Relaxed crystal structures

Bi4Se3S3 (R3m), relaxed in r2SCAN+D4:
{"group": "R3m", "cell": {"a": 4.08, "c": 57.829}, "sites": [["Se", "3a", 0, 0, 0], ["Bi", "3a", 0, 0, 0.694], ["S", "3a", 0, 0, 0.3925], ["Bi", "3a", 0, 0, 0.0907], ["Se", "3a", 0, 0, 0.7848], ["Se", "3a", 0, 0, 0.502], ["Bi", "3a", 0, 0, 0.1961], ["S", "3a", 0, 0, 0.8946], ["Bi", "3a", 0, 0, 0.5929], ["S", "3a", 0, 0, 0.2837]]}

Bi2SeS2 (Pnma), relaxed in r2SCAN+D4:
{"group": "Pnma", "cell": {"a": 11.833, "b": 4.031, "c": 11.284}, "sites": [["Bi", "4c", 0.5177, 0.25, 0.1791], ["Bi", "4c", 0.6521, 0.75, 0.467], ["Se", "4c", 0.6277, 0.75, 0.0551], ["S", "4c", 0.7059, 0.25, 0.3121], ["S", "4c", 0.4517, 0.75, 0.3725]]}

BiGeTe3 (P-31m), relaxed in rVV10:
{"group": "P-31m", "cell": {"a": 7.52, "c": 7.172}, "sites": [["Bi", "2c", "1/3", "2/3", 0], ["Ge", "2e", 0, 0, 0.1727], ["Te", "6k", 0.3373, 0, 0.2858]]}
